Relaxed surfaces of MgBeTe2 (I-42d)

Miller indices refer to the conventional cell with roughly a = 6.2 Å, c = 11.8 Å. A slab's termination, or an adsorbate's site, needn't be the most stable one. Unless it was free, the lattice is the bulk crystal's, which may come from another functional.

A (102) slab with H2O added as an adsorbate (10 Be, 2 H, 10 Mg, 1 O and 20 Te atoms), relaxed in r2SCAN+rVV10 with the first 23 atoms held:
43
Lattice="6.1291 0 0 0 16.9389 0 0 0 23.1532" pbc="T T F"
Te 4.672 2.393 5.784
Te 4.882 6.329 5.941
Te 4.279 14.794 5.903
Te 4.51 10.264 6.137
Mg 5.799 0.022 6.5
Mg 5.794 12.625 6.531
Be 5.813 4.274 6.651
Be 5.824 8.372 6.692
Mg 3.211 2.067 8.121
Te 1.615 8.539 8.08
Te 1.886 12.601 8.149
Be 3.202 14.71 8.099
Mg 3.208 6.264 8.152
Be 3.149 10.479 8.157
Te 1.39 4.165 8.311
Te 1.686 16.667 8.327
Te 4.681 14.818 10.106
Be 0.119 16.742 10.241
Te 4.955 1.917 10.327
Te 4.386 10.386 10.327
Mg 0.09 12.5 10.282
Be 0.119 4.03 10.412
Mg 0.09 8.272 10.371
Te 4.686 5.956 10.538
Te 1.66 4.105 12.299
Te 1.393 16.643 12.363
Mg 3.244 1.825 12.531
Be 3.207 6.009 12.526
Te 1.886 8.145 12.522
Be 3.137 10.28 12.493
Mg 3.188 14.521 12.491
Te 1.609 12.23 12.576
Be 5.811 12.397 13.954
Be 5.802 16.501 14.017
Mg 5.768 8.14 14.118
Mg 0.023 3.801 14.521
Te 4.499 10.503 14.518
Te 4.335 5.895 14.716
Te 4.867 14.442 14.703
Te 4.691 1.473 14.883
H 2.276 4.477 15.721
O 1.558 3.83 15.882
H 2.014 2.998 16.075

A (102) slab with H2O added as an adsorbate (10 Be, 2 H, 10 Mg, 1 O and 20 Te atoms), relaxed in r2SCAN+rVV10 with the first 23 atoms held:
43
Lattice="6.1291 0 0 0 16.9389 0 0 0 23.1532" pbc="T T F"
Te 4.672 2.393 5.784
Te 4.882 6.329 5.941
Te 4.279 14.794 5.903
Te 4.51 10.264 6.137
Mg 5.799 0.022 6.5
Mg 5.794 12.625 6.531
Be 5.813 4.274 6.651
Be 5.824 8.372 6.692
Mg 3.211 2.067 8.121
Te 1.615 8.539 8.08
Te 1.886 12.601 8.149
Be 3.202 14.71 8.099
Mg 3.208 6.264 8.152
Be 3.149 10.479 8.157
Te 1.39 4.165 8.311
Te 1.686 16.667 8.327
Te 4.681 14.818 10.106
Be 0.119 16.742 10.241
Te 4.955 1.917 10.327
Te 4.386 10.386 10.327
Mg 0.09 12.5 10.282
Be 0.119 4.03 10.412
Mg 0.09 8.272 10.371
Te 4.674 5.951 10.556
Te 1.368 16.608 12.325
Te 1.67 4.081 12.351
Mg 3.222 1.723 12.509
Te 1.876 8.174 12.502
Be 3.131 10.307 12.494
Mg 3.227 14.546 12.48
Be 3.179 6.052 12.558
Te 1.605 12.26 12.597
Be 5.799 12.398 13.991
Mg 5.777 8.145 14.107
Mg 5.751 3.823 14.174
Be 0.074 16.496 14.428
Te 4.491 10.5 14.519
Te 4.875 14.454 14.72
Te 4.248 5.994 14.761
Te 4.656 1.43 14.881
H 1.997 0.224 15.518
O 1.293 16.489 15.602
H 1.754 15.642 15.704

A (102) slab (10 Be, 10 Mg and 20 Te atoms), relaxed in r2SCAN+rVV10 with the first 23 atoms held:
40
Lattice="6.1291 0 0 0 16.9389 0 0 0 23.1532" pbc="T T F"
Te 4.672 2.393 5.784
Te 4.882 6.329 5.941
Te 4.279 14.794 5.903
Te 4.51 10.264 6.137
Mg 5.799 0.022 6.5
Mg 5.794 12.625 6.531
Be 5.813 4.274 6.651
Be 5.824 8.372 6.692
Mg 3.211 2.067 8.121
Te 1.615 8.539 8.08
Te 1.886 12.601 8.149
Be 3.202 14.71 8.099
Mg 3.208 6.264 8.152
Be 3.149 10.479 8.157
Te 1.39 4.165 8.311
Te 1.686 16.667 8.327
Te 4.681 14.818 10.106
Be 0.119 16.742 10.241
Te 4.955 1.917 10.327
Te 4.386 10.386 10.327
Mg 0.09 12.5 10.282
Be 0.119 4.03 10.412
Mg 0.09 8.272 10.371
Te 4.682 5.953 10.546
Te 1.683 4.105 12.326
Te 1.393 16.608 12.341
Mg 3.213 1.77 12.535
Te 1.887 8.169 12.504
Be 3.148 10.291 12.496
Mg 3.208 14.507 12.5
Be 3.204 6.06 12.552
Te 1.614 12.232 12.573
Be 5.822 12.401 13.96
Be 5.816 16.499 14
Mg 5.796 8.148 14.126
Mg 5.802 3.81 14.161
Te 4.511 10.509 14.516
Te 4.281 5.978 14.747
Te 4.882 14.445 14.711
Te 4.675 1.439 14.872
